Relaxed structures: Pnma GdScO3(001) on Fm-3m KBr(110)

2 cells of GdScO3(001) on 3 of KBr(110), with [010] along [1-1-2]; the film is strained by +1.4% and −1.2% in the plane and +0.3% along its normal. The learned potential PET-MAD placed the film on the substrate, for up to three pairs of terminations. DFT then relaxed up to 6 Å on each side of the interface, with the rest of the substrate held and the rest of the film rigid, and the same atoms of each slab alone.

The interface (24 Br, 28 Gd, 24 K, 84 O and 28 Sc atoms), relaxed in r2SCAN+rVV10:
188
Lattice="4.6282 6.5452 0 -9.2563 6.5452 0 0 0 50.4" pbc="T T F"
Br -6.93 6.542 7.101
Br -2.302 6.542 7.101
Br 2.326 6.542 7.101
K -2.32 3.267 7.164
K 2.308 3.267 7.164
K -2.32 9.812 7.164
K -9.251 6.546 9.336
K -4.623 6.546 9.336
K 0.005 6.546 9.336
Br -4.631 3.275 9.371
Br -0.002 3.275 9.371
Br -4.631 9.82 9.371
K -2.314 3.273 11.697
K 2.314 3.273 11.697
Br -6.942 6.545 11.697
Br -2.314 6.545 11.697
Br 2.314 6.545 11.697
K -2.314 9.818 11.697
K 0 0 14.012
Br -4.628 3.273 14.012
Br 0 3.273 14.012
K -4.628 6.545 14.012
K 0 6.545 14.012
Br -4.628 9.818 14.012
K -2.314 3.273 16.326
K 2.314 3.273 16.326
Br -6.942 6.545 16.326
Br -2.314 6.545 16.326
Br 2.314 6.545 16.326
K -2.314 9.818 16.326
K 0 0 18.64
Br -4.628 3.273 18.64
Br 0 3.273 18.64
K -4.628 6.545 18.64
K 0 6.545 18.64
Br -4.628 9.818 18.64
Br 2.322 6.525 20.744
K -2.348 3.268 20.805
Br -2.294 6.596 20.917
K -6.876 9.768 20.961
Br -6.89 6.496 21.149
K -2.416 9.821 21.322
Br -0.08 3.378 22.904
K 0.186 6.332 23.005
K 4.204 6.832 23.233
K -4.283 6.158 23.361
Br 0.738 9.286 23.621
Br -4.977 10.216 23.6
O -5.731 5.027 25.441
O 1.427 5.482 25.382
O -3.089 8.334 25.41
O -0.989 1.583 25.465
O -2.77 5.53 25.571
Gd -0.507 3.879 25.885
O 1.43 2.698 26.145
Gd -3.024 10.449 26.139
Sc -4.104 4.071 26.193
Sc 2.786 4.176 26.225
Sc -1.736 7.195 26.328
Gd 1.708 7.516 26.272
Sc -8.637 7.388 26.46
Gd -4.773 7.053 26.553
O -4.752 11.972 26.611
O -0.286 8.688 26.756
O -2.299 3.301 27.251
O -5.095 9.187 27.27
O -0.608 5.731 27.355
O -6.844 6.833 27.402
O -4.529 5.018 27.938
O -2.856 7.373 27.974
O 2.172 4.421 28.117
O 0.091 1.418 28.236
O -2.493 10.303 28.282
O 2.051 7.12 28.372
Gd -7.077 8.795 28.802
Gd -2.485 5.306 28.88
Sc -1.571 2.325 28.993
Sc -6.293 5.623 29.007
Sc 0.693 5.585 28.965
Sc -3.931 8.904 29.02
Gd 3.883 5.793 29.069
Gd -0.681 9.073 29.077
O -0.635 4.086 29.626
O -5.325 7.424 29.617
O -3.293 2.951 30.006
O -0.39 7.039 30.021
O -7.94 6.034 30.103
O -5.002 10.282 30.051
O -0.988 1.248 30.663
O -5.616 4.521 30.663
O 1.902 5.389 30.678
O -2.726 8.661 30.678
O 1.613 2.509 31.034
O -3.015 5.781 31.034
Gd 1.623 7.401 31.615
Gd -3.005 10.674 31.615
Sc -3.899 3.942 31.709
Sc -8.528 7.215 31.709
Sc -1.585 7.216 31.709
Sc -6.213 10.489 31.709
Gd -0.165 3.756 31.804
Gd -4.793 7.028 31.804
O -0.158 8.648 32.386
O -4.786 11.921 32.386
O -0.444 5.769 32.742
O -5.072 9.042 32.742
O -2.183 3.365 32.759
O -6.812 6.637 32.759
O 0.13 1.725 33.395
O 1.87 4.132 33.41
O -4.498 4.998 33.395
O -2.759 7.404 33.41
O 2.156 7.012 33.768
O -2.472 10.284 33.768
Sc -1.585 2.305 34.443
Gd -2.479 5.392 34.35
Sc -6.214 5.578 34.443
Sc 0.73 5.578 34.442
Gd -7.107 8.665 34.35
Sc -3.898 8.851 34.442
Gd 3.937 5.766 34.535
Gd -0.692 9.038 34.535
O -0.701 4.144 35.118
O -5.329 7.417 35.118
O -3.301 2.884 35.491
O -7.93 6.156 35.491
O -0.412 7.024 35.474
O -5.04 10.297 35.474
O -0.988 1.248 36.13
O -5.616 4.521 36.13
O 1.902 5.389 36.145
O -2.726 8.661 36.145
O 1.613 2.509 36.5
O -3.015 5.781 36.5
Gd 1.623 7.401 37.081
Gd -3.005 10.674 37.081
Sc -3.899 3.942 37.176
Sc -8.528 7.215 37.176
Sc -1.585 7.216 37.176
Sc -6.213 10.489 37.176
Gd -0.165 3.756 37.27
Gd -4.793 7.028 37.27
O -0.158 8.648 37.852
O -4.786 11.921 37.852
O -2.183 3.365 38.225
O -0.444 5.769 38.208
O -6.812 6.637 38.225
O -5.072 9.042 38.208
O 0.175 1.785 38.828
O 1.826 4.088 38.841
O -4.453 5.058 38.828
O -2.802 7.361 38.841
O 2.173 7.009 39.176
O -2.455 10.281 39.176
Gd -2.453 5.368 39.776
Gd -7.081 8.64 39.776
Sc -1.554 2.255 39.872
Sc -6.182 5.527 39.872
Sc 0.783 5.556 39.872
Sc -3.846 8.829 39.872
Gd 3.925 5.758 40.038
Gd -0.703 9.03 40.038
O -0.695 4.125 40.542
O -5.324 7.397 40.542
O -3.271 2.883 40.848
O -7.9 6.156 40.848
O -0.4 6.956 40.842
O -5.029 10.229 40.842
O -0.916 1.13 41.492
O -5.544 4.403 41.492
O 2.052 5.334 41.495
O -2.576 8.606 41.495
O 1.603 2.497 42.261
O -3.025 5.77 42.261
Gd 1.678 7.36 42.536
Gd -2.951 10.633 42.536
Sc -3.754 3.764 42.575
Gd -0.262 3.82 42.623
Sc -8.382 7.036 42.575
Gd -4.89 7.092 42.623
Sc -1.375 7.127 42.579
Sc -6.003 10.399 42.579
O -0.163 8.655 43.098
O -4.791 11.928 43.098
O -2.088 2.89 43.346
O 0.001 5.848 43.35
O -6.716 6.163 43.346
O -4.627 9.121 43.35

The strained slab of Pnma GdScO3(001) alone (28 Gd, 84 O and 28 Sc atoms), relaxed in r2SCAN+rVV10:
140
Lattice="4.6282 6.5452 0 -9.2563 6.5452 0 0 0 32" pbc="T T F"
O -1.119 1.755 7.047
O -5.638 4.973 7.037
O 1.406 5.328 7.05
O -3.133 8.515 7.038
O -2.717 5.564 7.222
O 1.425 2.636 7.644
Gd -0.481 3.983 7.564
Sc -4.019 4.1 7.83
Sc -1.771 7.28 7.832
Gd 1.679 7.366 7.828
Gd -2.903 10.605 7.76
Sc 0.512 0.866 7.904
Sc 2.787 4.088 7.908
Gd -4.795 7.035 7.973
O -4.793 11.941 8.06
O -0.191 8.687 8.168
O -2.27 3.432 8.949
O -0.562 5.851 8.949
O -6.891 6.724 8.891
O -5.205 9.112 8.891
O -4.511 5.055 9.521
O -2.841 7.425 9.521
O 0.046 1.395 9.737
O 2.133 4.352 9.742
O 2.058 7.096 9.936
O -2.475 10.3 9.874
Gd -2.452 5.378 10.436
Gd -7.133 8.688 10.371
Sc -1.59 2.336 10.567
Sc -6.263 5.625 10.57
Sc 0.698 5.579 10.568
Sc -3.96 8.888 10.573
Gd 3.886 5.806 10.672
Gd -0.693 9.047 10.664
O -0.636 4.09 11.209
O -5.341 7.417 11.209
O -3.313 2.877 11.612
O -7.928 6.081 11.649
O -0.399 7.026 11.601
O -4.954 10.307 11.642
O -0.98 1.242 12.238
O -5.608 4.514 12.238
O 1.91 5.382 12.253
O -2.719 8.655 12.253
O 1.621 2.502 12.609
O -3.007 5.775 12.609
Gd 1.631 7.395 13.19
Gd -2.997 10.668 13.19
Sc -3.891 3.935 13.284
Sc -8.52 7.208 13.284
Sc -1.577 7.21 13.284
Sc -6.205 10.482 13.284
Gd -0.157 3.749 13.379
Gd -4.785 7.022 13.379
O -0.15 8.642 13.96
O -4.778 11.915 13.96
O -2.176 3.358 14.334
O -0.436 5.763 14.317
O -6.804 6.631 14.334
O -5.064 9.035 14.317
O 0.138 1.719 14.97
O 1.877 4.125 14.985
O -4.49 4.992 14.97
O -2.751 7.398 14.985
O 2.164 7.005 15.343
O -2.464 10.278 15.343
Gd -2.471 5.386 15.925
Gd -7.099 8.658 15.925
Sc -1.577 2.299 16.018
Sc -6.206 5.571 16.018
Sc 0.738 5.572 16.017
Sc -3.89 8.844 16.017
Gd 3.945 5.759 16.11
Gd -0.684 9.032 16.11
O -0.693 4.138 16.693
O -5.321 7.41 16.693
O -0.404 7.018 17.049
O -5.032 10.29 17.049
O -3.294 2.877 17.066
O -7.922 6.15 17.066
O -0.98 1.242 17.705
O -5.608 4.514 17.705
O 1.91 5.382 17.72
O -2.719 8.655 17.72
O 1.621 2.502 18.075
O -3.007 5.775 18.075
Gd 1.631 7.395 18.657
Gd -2.997 10.668 18.657
Gd -0.157 3.749 18.846
Sc -3.891 3.935 18.751
Gd -4.785 7.022 18.846
Sc -8.52 7.208 18.751
Sc -1.577 7.21 18.751
Sc -6.205 10.482 18.751
O -0.15 8.642 19.427
O -4.778 11.915 19.427
O -2.176 3.358 19.8
O -0.436 5.763 19.783
O -6.804 6.631 19.8
O -5.064 9.035 19.783
O 0.183 1.779 20.403
O 1.834 4.082 20.416
O -4.445 5.051 20.403
O -2.794 7.354 20.416
O 2.181 7.002 20.752
O -2.447 10.275 20.752
Sc -1.546 2.248 21.447
Gd -2.445 5.361 21.351
Sc -6.174 5.521 21.447
Sc 0.79 5.55 21.447
Gd -7.073 8.634 21.351
Sc -3.838 8.822 21.447
Gd 3.933 5.751 21.613
Gd -0.695 9.024 21.613
O -0.687 4.118 22.117
O -5.316 7.391 22.117
O -3.263 2.877 22.423
O -7.892 6.15 22.423
O -0.393 6.95 22.416
O -5.021 10.222 22.416
O -0.908 1.124 23.067
O -5.537 4.396 23.067
O 2.06 5.327 23.07
O -2.569 8.6 23.07
O 1.611 2.491 23.836
O -3.017 5.763 23.836
Sc -3.746 3.757 24.15
Sc -8.374 7.03 24.15
Gd 1.685 7.353 24.111
Gd -2.943 10.626 24.111
Gd -0.254 3.813 24.198
Gd -4.882 7.086 24.198
Sc -1.367 7.12 24.154
Sc -5.995 10.393 24.154
O -0.155 8.649 24.673
O -4.783 11.921 24.673
O -2.08 2.884 24.921
O 0.009 5.842 24.925
O -6.708 6.156 24.921
O -4.619 9.114 24.925
